Relaxed structures from a DFT study of a vacancy of W in free-standing monolayer WSe2 (2H) under 4% biaxial tension

They can include metastable forms and reference structures, such as a clean host or a free molecule. Learned potentials proposed many of the starting structures, and made any amorphous part.

A slab (Se72W35, charge -1, net moment 1 μB), relaxed in r2SCAN+rVV10:
107
Lattice="20.5869 0 0 -10.2934 17.8287 0 0 0 19" pbc="T T F"
Se 6.815 13.821 7.838
Se 5.083 16.817 7.836
Se 3.351 1.934 7.917
Se 6.834 1.97 7.882
Se 10.274 1.979 7.88
Se 13.707 1.981 7.889
Se 17.155 2.026 7.891
Se -0.055 2.189 7.884
Se 5.124 4.931 7.882
Se 8.558 4.94 7.883
Se 11.992 4.948 7.881
Se 1.713 5.036 7.878
Se 15.421 4.971 7.88
Se -1.748 5.077 7.869
Se 3.431 7.945 7.876
Se 6.852 7.906 7.88
Se 10.282 7.91 7.881
Se 13.718 7.919 7.881
Se -3.436 7.962 7.871
Se 0.001 7.972 7.872
Se -5.116 10.871 7.871
Se -1.698 10.905 7.875
Se 1.72 10.906 7.874
Se 5.136 10.879 7.874
Se 8.57 10.878 7.889
Se 12.017 10.868 7.88
Se -6.771 13.777 7.87
Se -3.388 13.842 7.872
Se 10.331 13.84 7.89
Se 0.013 13.864 7.874
Se 3.427 13.863 7.891
Se -8.428 16.688 7.887
Se -5.074 16.793 7.878
Se -1.696 16.826 7.876
Se 1.697 16.836 7.873
Se 8.762 16.944 8.333
W 16.937 0.031 9.5
W 5.107 2.947 9.502
W 8.554 2.959 9.501
W 11.986 2.969 9.501
W 15.426 2.994 9.5
W -1.73 3.132 9.499
W 1.65 3.077 9.503
W 6.84 5.927 9.501
W 10.276 5.932 9.501
W 13.708 5.944 9.501
W -3.463 6.011 9.501
W -0.013 6.02 9.501
W 3.437 5.98 9.501
W -5.143 8.916 9.501
W -1.714 8.94 9.501
W 1.717 8.94 9.501
W 5.144 8.913 9.501
W 8.565 8.894 9.501
W 12.002 8.898 9.501
W -6.819 11.823 9.501
W -3.408 11.873 9.501
W 0.014 11.893 9.501
W 3.431 11.874 9.501
W 6.832 11.872 9.5
W 10.307 11.86 9.501
W 8.499 14.651 9.5
W -8.449 14.762 9.5
W -5.085 14.807 9.501
W -1.692 14.844 9.501
W 1.706 14.862 9.5
W 5.154 14.86 9.501
W -6.805 17.716 9.504
W -3.395 17.814 9.501
W -0.002 17.825 9.501
W 3.404 17.808 9.5
Se 8.761 16.943 10.669
Se 3.352 1.935 11.089
Se 6.835 1.97 11.121
Se 10.274 1.979 11.121
Se 13.707 1.981 11.112
Se 17.155 2.025 11.109
Se -0.054 2.19 11.118
Se 5.124 4.932 11.12
Se 8.558 4.94 11.119
Se 11.992 4.948 11.12
Se 1.713 5.038 11.125
Se 15.421 4.971 11.122
Se -1.747 5.075 11.133
Se 3.431 7.945 11.125
Se 6.852 7.907 11.122
Se 10.282 7.91 11.121
Se 13.718 7.919 11.121
Se -3.436 7.962 11.131
Se 0.001 7.972 11.13
Se -5.116 10.871 11.131
Se -1.698 10.905 11.126
Se 1.72 10.907 11.128
Se 5.136 10.88 11.127
Se 8.57 10.878 11.112
Se 12.017 10.868 11.122
Se -6.772 13.777 11.132
Se -3.388 13.842 11.13
Se 10.331 13.84 11.111
Se 0.013 13.864 11.128
Se 3.428 13.864 11.11
Se -8.424 16.686 11.118
Se -5.072 16.792 11.126
Se -1.696 16.826 11.125
Se 1.698 16.836 11.127
Se 6.815 13.821 11.163
Se 5.083 16.818 11.164

A slab (Se72W35, charge -1, net moment 5 μB), relaxed in r2SCAN+rVV10:
107
Lattice="20.5869 0 0 -10.2934 17.8287 0 0 0 19" pbc="T T F"
Se 3.41 1.972 7.9
Se 6.863 1.982 7.882
Se 10.293 1.985 7.879
Se 13.723 1.982 7.883
Se 17.174 1.972 7.901
Se -1.723 5.031 7.861
Se 1.72 5.031 7.86
Se 5.145 4.957 7.881
Se 8.577 4.955 7.88
Se 12.009 4.955 7.881
Se 15.44 4.957 7.883
Se -3.436 7.946 7.876
Se 3.433 7.946 7.874
Se 6.863 7.926 7.879
Se 10.293 7.927 7.881
Se 13.722 7.926 7.88
Se -0.001 7.958 7.877
Se -5.132 10.885 7.875
Se -1.71 10.901 7.874
Se 1.709 10.901 7.874
Se 5.131 10.885 7.875
Se 8.575 10.897 7.883
Se 12.01 10.898 7.884
Se -6.799 13.825 7.861
Se 6.799 13.826 7.862
Se -3.405 13.853 7.878
Se -0.001 13.862 7.874
Se 3.403 13.853 7.878
Se 10.291 13.892 7.901
Se -5.077 16.807 7.859
Se -1.697 16.834 7.875
Se 1.696 16.834 7.876
Se 5.076 16.808 7.862
Se -0.002 2.061 7.967
Se -8.513 16.802 7.976
Se 8.51 16.803 7.97
W 10.293 0.001 9.5
W 5.143 2.973 9.499
W 8.579 2.973 9.499
W 12.007 2.973 9.5
W 15.442 2.972 9.501
W -1.733 3.1 9.5
W 1.73 3.1 9.5
W 6.861 5.947 9.499
W 10.293 5.946 9.499
W 13.724 5.947 9.5
W -3.438 5.979 9.5
W -0.001 5.99 9.499
W 3.437 5.979 9.499
W -5.146 8.918 9.5
W -1.719 8.934 9.5
W 1.717 8.934 9.499
W 5.144 8.918 9.499
W 8.575 8.916 9.5
W 12.01 8.916 9.5
W -6.836 11.866 9.501
W -3.419 11.876 9.5
W -0.001 11.888 9.5
W 3.417 11.877 9.5
W 6.835 11.865 9.501
W 10.292 11.891 9.501
W -8.476 14.777 9.501
W -5.109 14.838 9.5
W 5.107 14.837 9.501
W 8.476 14.783 9.502
W -1.699 14.854 9.5
W 1.698 14.853 9.5
W -6.74 17.783 9.5
W -3.399 17.819 9.5
W 3.397 17.82 9.501
W 6.743 17.783 9.501
Se -0.001 2.063 11.034
Se -8.513 16.804 11.024
Se 8.507 16.802 11.036
Se 3.41 1.974 11.099
Se 6.863 1.982 11.116
Se 10.293 1.985 11.12
Se 13.722 1.982 11.118
Se 17.174 1.972 11.101
Se -1.722 5.032 11.139
Se 1.721 5.032 11.138
Se 5.145 4.957 11.116
Se 8.577 4.955 11.117
Se 12.008 4.955 11.118
Se 15.44 4.957 11.118
Se -3.435 7.946 11.125
Se 3.434 7.945 11.124
Se 6.862 7.925 11.119
Se 10.292 7.926 11.118
Se 13.722 7.926 11.12
Se -0.001 7.958 11.122
Se -5.132 10.884 11.125
Se -1.71 10.901 11.125
Se 1.709 10.901 11.125
Se 5.13 10.884 11.125
Se 8.575 10.896 11.118
Se 12.011 10.897 11.118
Se -6.799 13.825 11.141
Se 6.797 13.825 11.14
Se -3.404 13.853 11.122
Se -0.001 13.862 11.126
Se 3.402 13.853 11.123
Se 10.291 13.891 11.102
Se -5.076 16.807 11.141
Se -1.697 16.834 11.124
Se 1.696 16.834 11.125
Se 5.076 16.808 11.141

A slab (Se72W35, charge -1, net moment 3 μB), relaxed in HSE06:
107
Lattice="20.5122 0 0 -10.2561 17.7641 0 0 0 19" pbc="T T F"
Se 17.184 1.922 7.931
Se 3.405 1.981 7.906
Se 6.848 1.978 7.888
Se 10.27 1.974 7.883
Se 13.7 1.967 7.884
Se 0.03 2.198 7.881
Se 5.139 4.945 7.883
Se 8.559 4.932 7.884
Se 11.981 4.926 7.886
Se 15.403 4.916 7.884
Se -1.711 5.042 7.873
Se 1.735 5.052 7.872
Se -3.422 7.923 7.879
Se 0 7.948 7.873
Se 3.424 7.93 7.874
Se 6.844 7.892 7.885
Se 10.265 7.886 7.884
Se 13.682 7.883 7.883
Se -5.118 10.844 7.877
Se 5.101 10.834 7.874
Se 8.543 10.841 7.883
Se 11.967 10.845 7.888
Se -1.712 10.868 7.876
Se 1.694 10.865 7.877
Se 6.748 13.735 7.873
Se -6.779 13.769 7.861
Se -3.401 13.807 7.883
Se -0.011 13.813 7.876
Se 3.373 13.79 7.873
Se 10.243 13.825 7.906
Se 8.367 16.637 7.878
Se 5.034 16.725 7.873
Se -5.058 16.751 7.861
Se -1.694 16.774 7.877
Se 1.684 16.767 7.879
Se -8.504 16.753 8.036
W 10.253 -0.001 9.5
W 15.42 2.94 9.5
W 5.135 2.972 9.5
W 8.563 2.96 9.5
W 11.985 2.951 9.5
W -1.625 3.1 9.5
W 1.72 3.114 9.501
W 6.848 5.92 9.5
W 10.268 5.915 9.5
W 13.693 5.91 9.5
W -3.43 5.964 9.5
W 0.007 6.006 9.5
W 3.448 5.983 9.5
W -5.128 8.886 9.5
W -1.71 8.911 9.5
W 1.709 8.908 9.5
W 5.125 8.884 9.5
W 8.553 8.873 9.5
W 11.974 8.869 9.5
W -6.814 11.819 9.5
W -3.414 11.836 9.5
W -0.011 11.849 9.5
W 3.396 11.83 9.5
W 6.799 11.787 9.5
W 10.25 11.832 9.5
W -8.452 14.698 9.5
W 8.419 14.718 9.5
W -5.101 14.788 9.5
W -1.7 14.803 9.5
W 1.684 14.79 9.5
W 5.058 14.755 9.5
W 6.759 17.621 9.5
W -6.699 17.735 9.5
W -3.386 17.756 9.5
W 3.376 17.753 9.5
Se -8.505 16.753 10.964
Se 17.184 1.922 11.068
Se 3.405 1.98 11.094
Se 6.848 1.978 11.112
Se 10.27 1.974 11.117
Se 13.701 1.967 11.115
Se 0.031 2.201 11.122
Se 5.139 4.945 11.117
Se 8.559 4.932 11.116
Se 11.981 4.926 11.114
Se 15.403 4.916 11.115
Se -1.711 5.042 11.127
Se 1.735 5.053 11.128
Se -3.422 7.923 11.12
Se 0 7.948 11.126
Se 3.424 7.93 11.125
Se 6.844 7.892 11.115
Se 10.265 7.886 11.116
Se 13.682 7.883 11.117
Se -5.117 10.844 11.123
Se 5.101 10.834 11.126
Se 8.543 10.841 11.117
Se 11.967 10.845 11.112
Se -1.712 10.867 11.124
Se 1.694 10.865 11.122
Se 6.748 13.735 11.127
Se -6.779 13.769 11.139
Se -3.401 13.807 11.117
Se -0.011 13.813 11.124
Se 3.373 13.79 11.126
Se 10.243 13.825 11.094
Se 8.368 16.638 11.12
Se 5.034 16.725 11.127
Se -5.058 16.751 11.139
Se -1.693 16.774 11.123
Se 1.684 16.767 11.121

A slab (Se72W35, charge -1, net moment 1 μB), relaxed in HSE06:
107
Lattice="20.5122 0 0 -10.2561 17.7641 0 0 0 19" pbc="T T F"
Se 6.77 13.758 7.836
Se 5.041 16.746 7.831
Se 3.356 1.934 7.915
Se 6.817 1.966 7.884
Se 10.239 1.974 7.88
Se 13.659 1.974 7.888
Se 17.105 2.014 7.901
Se -0.047 2.206 7.874
Se 5.112 4.921 7.883
Se 8.532 4.927 7.883
Se 11.951 4.933 7.882
Se 1.712 5.028 7.874
Se 15.367 4.953 7.879
Se -1.739 5.072 7.862
Se -3.425 7.937 7.872
Se 0.001 7.95 7.871
Se 3.419 7.92 7.876
Se 6.83 7.883 7.882
Se 10.246 7.886 7.885
Se 13.668 7.894 7.883
Se -5.099 10.834 7.876
Se 5.112 10.837 7.877
Se 8.54 10.845 7.894
Se 11.971 10.835 7.886
Se -1.694 10.867 7.876
Se 1.71 10.868 7.875
Se -6.738 13.727 7.874
Se -3.375 13.793 7.876
Se 0.008 13.813 7.875
Se 3.405 13.809 7.893
Se 10.299 13.808 7.913
Se -8.38 16.626 7.898
Se -5.051 16.733 7.882
Se -1.69 16.766 7.877
Se 1.683 16.773 7.874
Se 8.712 16.872 8.34
W 10.252 -0.002 9.498
W 16.853 0.002 9.496
W 5.097 2.944 9.499
W 8.529 2.954 9.498
W 11.946 2.959 9.497
W 15.371 2.984 9.496
W -1.704 3.142 9.492
W 1.667 3.078 9.495
W 6.822 5.911 9.499
W 10.242 5.914 9.499
W 13.661 5.925 9.498
W -3.449 5.99 9.496
W -0.012 6.006 9.495
W 3.427 5.965 9.497
W -5.126 8.884 9.5
W -1.708 8.911 9.498
W 1.71 8.91 9.498
W 5.124 8.881 9.5
W 8.535 8.867 9.501
W 11.961 8.87 9.501
W -6.794 11.784 9.504
W -3.394 11.831 9.501
W 0.01 11.85 9.499
W 3.412 11.829 9.5
W 6.8 11.824 9.502
W 10.269 11.821 9.505
W 8.428 14.595 9.505
W -8.389 14.719 9.509
W -5.062 14.752 9.505
W -1.686 14.792 9.5
W 1.693 14.807 9.499
W 5.12 14.799 9.5
W -6.758 17.67 9.507
W 3.382 17.743 9.497
W -3.377 17.751 9.5
Se 8.715 16.877 10.656
Se 3.353 1.942 11.086
Se 6.817 1.968 11.114
Se 10.24 1.975 11.115
Se 13.66 1.975 11.105
Se 17.107 2.017 11.088
Se -0.047 2.201 11.107
Se 5.111 4.923 11.113
Se 8.532 4.926 11.114
Se 11.952 4.932 11.113
Se 1.71 5.027 11.117
Se 15.369 4.952 11.114
Se -1.737 5.068 11.126
Se -3.424 7.934 11.124
Se 0.001 7.947 11.123
Se 3.418 7.919 11.121
Se 6.829 7.882 11.117
Se 10.246 7.884 11.116
Se 13.669 7.891 11.116
Se -5.096 10.831 11.127
Se 5.11 10.836 11.125
Se 8.538 10.843 11.111
Se 11.972 10.833 11.121
Se -1.693 10.865 11.123
Se 1.709 10.866 11.124
Se -6.734 13.724 11.138
Se -3.372 13.792 11.128
Se 0.009 13.813 11.124
Se 3.403 13.809 11.107
Se 10.296 13.806 11.101
Se -8.366 16.623 11.129
Se -5.045 16.733 11.125
Se -1.688 16.767 11.122
Se 1.684 16.775 11.122
Se 6.765 13.757 11.169
Se 5.042 16.749 11.164

A slab (Se72W35, charge -1, net moment 5 μB), relaxed in HSE06:
107
Lattice="20.5122 0 0 -10.2561 17.7641 0 0 0 19" pbc="T T F"
Se 3.401 1.964 7.904
Se 6.84 1.971 7.887
Se 10.256 1.975 7.884
Se 13.672 1.972 7.887
Se 17.11 1.964 7.906
Se 5.128 4.938 7.886
Se 8.547 4.934 7.885
Se 11.965 4.934 7.885
Se 15.384 4.938 7.887
Se -1.716 5.013 7.864
Se 1.715 5.012 7.863
Se -3.422 7.915 7.879
Se 0 7.927 7.881
Se 3.421 7.915 7.878
Se 6.839 7.894 7.883
Se 10.256 7.895 7.885
Se 13.674 7.894 7.884
Se -5.112 10.843 7.879
Se 5.112 10.843 7.878
Se -1.703 10.859 7.878
Se 1.703 10.859 7.878
Se 8.544 10.854 7.887
Se 11.969 10.854 7.887
Se -6.772 13.771 7.863
Se -3.391 13.8 7.882
Se 0 13.809 7.878
Se 3.391 13.801 7.881
Se 6.773 13.772 7.864
Se 10.255 13.836 7.905
Se -5.056 16.742 7.862
Se 5.057 16.743 7.864
Se -1.69 16.769 7.879
Se 1.69 16.769 7.879
Se -0.002 2.052 7.974
Se -8.482 16.739 7.983
Se 8.478 16.739 7.974
W 5.127 2.961 9.499
W 8.549 2.96 9.5
W 11.963 2.96 9.5
W 15.384 2.96 9.501
W -1.729 3.09 9.5
W 1.727 3.09 9.5
W 6.838 5.923 9.5
W 10.256 5.921 9.5
W 13.674 5.923 9.5
W -3.425 5.957 9.5
W 0 5.966 9.5
W 3.425 5.957 9.5
W -5.126 8.883 9.5
W -1.712 8.899 9.5
W 1.712 8.899 9.5
W 5.126 8.883 9.5
W 8.545 8.88 9.5
W 11.967 8.88 9.5
W -6.808 11.82 9.5
W -3.405 11.831 9.5
W 0 11.843 9.5
W 3.405 11.832 9.5
W 6.809 11.819 9.5
W 10.256 11.843 9.5
W -8.443 14.717 9.5
W 8.444 14.723 9.5
W -5.089 14.781 9.5
W -1.692 14.797 9.5
W 1.693 14.797 9.5
W 5.089 14.781 9.501
W -6.711 17.716 9.5
W 6.715 17.716 9.501
W -3.385 17.75 9.5
W 0 17.762 9.5
W 3.385 17.751 9.501
Se -0.001 2.052 11.026
Se -8.483 16.741 11.016
Se 8.478 16.738 11.028
Se 3.401 1.965 11.095
Se 6.84 1.971 11.113
Se 10.256 1.975 11.117
Se 13.672 1.972 11.114
Se 17.11 1.964 11.096
Se 5.128 4.938 11.113
Se 8.547 4.934 11.115
Se 11.965 4.934 11.116
Se 15.384 4.938 11.114
Se -1.716 5.013 11.137
Se 1.715 5.012 11.136
Se -3.422 7.915 11.122
Se 0 7.926 11.119
Se 3.422 7.915 11.121
Se 6.838 7.894 11.116
Se 10.256 7.895 11.115
Se 13.673 7.894 11.117
Se -5.112 10.842 11.122
Se 5.112 10.843 11.122
Se -1.703 10.859 11.123
Se 1.703 10.859 11.122
Se 8.544 10.854 11.114
Se 11.969 10.854 11.113
Se -6.772 13.772 11.138
Se -3.391 13.8 11.119
Se 0 13.809 11.123
Se 3.391 13.8 11.12
Se 6.773 13.772 11.137
Se 10.255 13.836 11.095
Se -5.056 16.743 11.138
Se 5.057 16.743 11.138
Se -1.69 16.769 11.122
Se 1.69 16.769 11.122

A slab (Se72W35, charge -1, net moment 1 μB), relaxed in HSE06:
107
Lattice="20.5122 0 0 -10.2561 17.7641 0 0 0 19" pbc="T T F"
Se 17.146 1.944 7.912
Se 3.374 1.964 7.923
Se 6.839 1.976 7.885
Se 10.262 1.976 7.882
Se 13.684 1.971 7.883
Se 0.021 2.2 7.878
Se 5.133 4.934 7.883
Se 8.551 4.933 7.884
Se 11.971 4.93 7.882
Se 15.391 4.927 7.884
Se -1.719 5.033 7.876
Se 1.729 5.057 7.867
Se -3.422 7.92 7.874
Se -0.001 7.944 7.873
Se 3.424 7.926 7.876
Se 6.841 7.893 7.882
Se 10.259 7.891 7.883
Se 13.676 7.887 7.881
Se -5.11 10.835 7.877
Se 5.104 10.835 7.875
Se -1.704 10.861 7.875
Se 1.698 10.861 7.874
Se 8.55 10.852 7.882
Se 11.965 10.853 7.884
Se 6.741 13.738 7.864
Se -6.745 13.75 7.853
Se -3.379 13.794 7.877
Se -0.002 13.809 7.874
Se 3.375 13.792 7.872
Se 10.245 13.861 7.921
Se 8.36 16.645 7.872
Se -5.023 16.731 7.853
Se 5.036 16.736 7.873
Se -1.684 16.771 7.878
Se 1.684 16.767 7.874
Se -8.451 16.725 8.031
W 15.404 2.949 9.497
W 5.127 2.963 9.5
W 8.552 2.958 9.499
W 11.972 2.958 9.498
W -1.68 3.086 9.499
W 1.668 3.128 9.5
W 6.841 5.922 9.499
W 10.262 5.917 9.498
W 13.68 5.915 9.498
W -3.435 5.97 9.498
W 0.007 6.002 9.5
W 3.443 5.974 9.5
W -5.125 8.879 9.498
W -1.712 8.905 9.499
W 1.708 8.908 9.499
W 5.128 8.883 9.499
W 8.549 8.879 9.498
W 11.97 8.878 9.498
W -6.808 11.811 9.498
W -3.403 11.829 9.499
W -0.003 11.844 9.499
W 3.396 11.831 9.498
W 6.805 11.795 9.498
W 10.255 11.843 9.498
W -8.394 14.698 9.502
W -5.07 14.769 9.5
W -1.69 14.795 9.499
W 1.688 14.793 9.498
W 5.062 14.757 9.496
W 8.382 14.756 9.495
W -6.67 17.685 9.5
W 6.742 17.676 9.495
W -3.377 17.755 9.5
W 0.003 17.762 9.499
W 3.368 17.753 9.497
Se -8.447 16.717 10.977
Se 17.145 1.942 11.082
Se 3.374 1.963 11.077
Se 6.84 1.976 11.114
Se 10.263 1.976 11.115
Se 13.685 1.97 11.112
Se 0.021 2.199 11.121
Se 5.133 4.935 11.116
Se 8.552 4.933 11.114
Se 11.971 4.93 11.115
Se 15.391 4.926 11.112
Se -1.72 5.033 11.122
Se 1.729 5.058 11.133
Se -3.423 7.92 11.123
Se -0.002 7.945 11.125
Se 3.425 7.927 11.122
Se 6.842 7.893 11.116
Se 10.26 7.891 11.113
Se 13.676 7.887 11.114
Se -5.11 10.834 11.12
Se 5.104 10.836 11.121
Se -1.704 10.861 11.123
Se 1.699 10.862 11.123
Se 8.55 10.852 11.114
Se 11.965 10.852 11.112
Se -6.743 13.747 11.147
Se 6.742 13.74 11.129
Se -3.378 13.793 11.122
Se -0.001 13.809 11.123
Se 3.376 13.793 11.123
Se 10.242 13.86 11.076
Se 8.362 16.648 11.115
Se -5.023 16.731 11.147
Se 5.038 16.736 11.119
Se -1.683 16.771 11.121
Se 1.686 16.766 11.122

A slab (Se72W35, charge -2, net moment 2 μB), relaxed in r2SCAN+rVV10:
107
Lattice="20.5869 0 0 -10.2934 17.8287 0 0 0 19" pbc="T T F"
Se 3.372 1.949 7.924
Se 6.853 1.983 7.885
Se 10.293 1.986 7.881
Se 13.734 1.983 7.881
Se 17.216 1.951 7.918
Se 0 2.184 7.881
Se 5.141 4.947 7.884
Se 15.446 4.948 7.881
Se 8.576 4.954 7.883
Se 12.011 4.954 7.882
Se -1.728 5.057 7.872
Se 1.729 5.055 7.874
Se 6.864 7.925 7.882
Se 10.294 7.929 7.882
Se 13.723 7.926 7.881
Se -3.434 7.955 7.873
Se 0.001 7.972 7.871
Se 3.435 7.954 7.874
Se -5.124 10.882 7.873
Se -1.707 10.903 7.872
Se 1.708 10.903 7.872
Se 5.125 10.881 7.872
Se 8.582 10.906 7.882
Se 12.006 10.907 7.883
Se -6.781 13.808 7.874
Se -3.392 13.847 7.872
Se 3.392 13.847 7.869
Se 6.782 13.807 7.87
Se 0 13.86 7.872
Se 10.295 13.937 7.919
Se -8.402 16.74 7.88
Se 8.4 16.738 7.871
Se -5.053 16.803 7.875
Se -1.69 16.831 7.874
Se 1.69 16.831 7.872
Se 5.052 16.802 7.87
W 5.129 2.964 9.503
W 8.574 2.971 9.501
W 12.014 2.971 9.499
W 15.458 2.964 9.498
W -1.668 3.105 9.5
W 1.669 3.104 9.505
W 6.858 5.943 9.501
W 10.294 5.946 9.5
W 13.73 5.944 9.499
W -3.449 5.996 9.499
W 0 6.023 9.501
W 3.45 5.996 9.501
W -5.142 8.92 9.499
W -1.714 8.94 9.499
W 1.716 8.94 9.5
W 5.143 8.92 9.5
W 8.578 8.922 9.5
W 12.01 8.922 9.5
W -6.827 11.848 9.501
W 6.828 11.848 9.499
W -3.411 11.877 9.5
W 0.001 11.889 9.499
W 3.412 11.878 9.498
W 10.294 11.909 9.5
W -8.442 14.836 9.502
W -5.079 14.822 9.502
W -1.695 14.848 9.5
W 1.697 14.848 9.498
W 5.08 14.822 9.498
W 8.443 14.835 9.498
W -6.773 17.725 9.505
W 6.774 17.726 9.497
W -3.378 17.822 9.502
W 0.001 17.827 9.499
W 3.379 17.823 9.498
Se 3.373 1.95 11.085
Se 17.215 1.949 11.079
Se 6.855 1.983 11.119
Se 10.295 1.986 11.118
Se 13.734 1.983 11.116
Se 0 2.191 11.13
Se 5.142 4.949 11.12
Se 15.446 4.948 11.116
Se 8.577 4.954 11.117
Se 12.012 4.954 11.116
Se -1.729 5.058 11.128
Se 1.729 5.059 11.13
Se 6.864 7.926 11.118
Se 10.294 7.929 11.117
Se 13.724 7.925 11.117
Se -3.434 7.955 11.126
Se 0 7.973 11.129
Se 3.435 7.955 11.127
Se -5.124 10.881 11.127
Se -1.706 10.903 11.126
Se 1.708 10.904 11.126
Se 5.125 10.882 11.126
Se 8.581 10.907 11.117
Se 12.006 10.906 11.118
Se -6.78 13.807 11.129
Se -3.39 13.846 11.129
Se 3.392 13.847 11.127
Se 6.781 13.808 11.126
Se 0.001 13.86 11.126
Se 10.293 13.937 11.081
Se -8.399 16.738 11.13
Se 8.405 16.741 11.119
Se -5.05 16.801 11.131
Se -1.688 16.83 11.127
Se 1.691 16.83 11.125
Se 5.053 16.802 11.125

A slab (Se72W35, charge -2), relaxed in r2SCAN+rVV10:
107
Lattice="20.5869 0 0 -10.2934 17.8287 0 0 0 19" pbc="T T F"
Se 17.259 1.92 7.942
Se 3.398 1.968 7.908
Se 6.864 1.976 7.885
Se 10.299 1.978 7.885
Se 13.749 1.974 7.883
Se -0.006 2.189 7.881
Se 5.149 4.945 7.888
Se 8.583 4.948 7.884
Se 12.02 4.944 7.887
Se 15.457 4.933 7.885
Se 1.733 5.033 7.887
Se -1.723 5.075 7.864
Se 3.436 7.948 7.874
Se 6.867 7.919 7.884
Se 10.298 7.918 7.883
Se 13.729 7.917 7.884
Se -3.435 7.955 7.879
Se 0.004 7.972 7.874
Se -5.131 10.886 7.874
Se -1.714 10.904 7.875
Se 1.705 10.899 7.876
Se 5.126 10.875 7.873
Se 8.582 10.892 7.885
Se 12.013 10.893 7.881
Se -6.813 13.825 7.881
Se 3.388 13.836 7.871
Se 6.794 13.803 7.88
Se -3.41 13.852 7.874
Se -0.009 13.857 7.875
Se 10.29 13.896 7.897
Se 8.379 16.724 7.858
Se -8.479 16.782 7.907
Se -5.088 16.815 7.883
Se -1.703 16.826 7.875
Se 1.684 16.823 7.878
Se 5.035 16.78 7.86
W 15.475 2.949 9.501
W 5.143 2.958 9.505
W 8.581 2.967 9.503
W 12.024 2.959 9.502
W -1.609 3.138 9.5
W 1.731 3.069 9.513
W 6.867 5.939 9.503
W 10.301 5.937 9.502
W 13.74 5.933 9.502
W -3.444 5.989 9.503
W -0.003 6.023 9.504
W 3.452 5.993 9.503
W -5.144 8.922 9.502
W -1.714 8.941 9.502
W 1.718 8.935 9.502
W 5.144 8.914 9.502
W 8.582 8.91 9.501
W 12.013 8.911 9.501
W 6.828 11.84 9.501
W -6.835 11.85 9.501
W -3.42 11.881 9.502
W -0.005 11.886 9.502
W 3.412 11.87 9.501
W 10.302 11.893 9.5
W -5.102 14.829 9.503
W -1.708 14.846 9.502
W 1.691 14.839 9.501
W 5.074 14.817 9.499
W 8.499 14.792 9.492
W -8.499 14.852 9.502
W 6.769 17.651 9.499
W -6.819 17.76 9.507
W -3.388 17.819 9.503
W -0.008 17.819 9.502
W 3.382 17.813 9.5
Se 17.26 1.919 11.057
Se 3.403 1.968 11.109
Se 6.866 1.975 11.123
Se 10.3 1.977 11.12
Se 13.75 1.973 11.119
Se 0 2.204 11.142
Se 5.15 4.948 11.119
Se 8.584 4.948 11.121
Se 12.021 4.944 11.117
Se 15.457 4.931 11.12
Se 1.734 5.041 11.123
Se -1.722 5.073 11.142
Se 3.437 7.949 11.13
Se 6.868 7.92 11.12
Se 10.298 7.919 11.12
Se 13.728 7.917 11.119
Se -3.436 7.955 11.126
Se 0.003 7.973 11.132
Se -5.131 10.887 11.129
Se -1.714 10.905 11.128
Se 1.706 10.899 11.127
Se 5.127 10.877 11.129
Se 8.583 10.894 11.116
Se 12.012 10.894 11.12
Se -6.814 13.823 11.123
Se 3.39 13.837 11.13
Se 6.798 13.809 11.116
Se -3.409 13.852 11.13
Se -0.008 13.857 11.128
Se 10.285 13.899 11.097
Se 8.394 16.738 11.118
Se -8.469 16.772 11.114
Se -5.085 16.812 11.125
Se -1.701 16.825 11.13
Se 1.685 16.823 11.124
Se 5.036 16.78 11.138
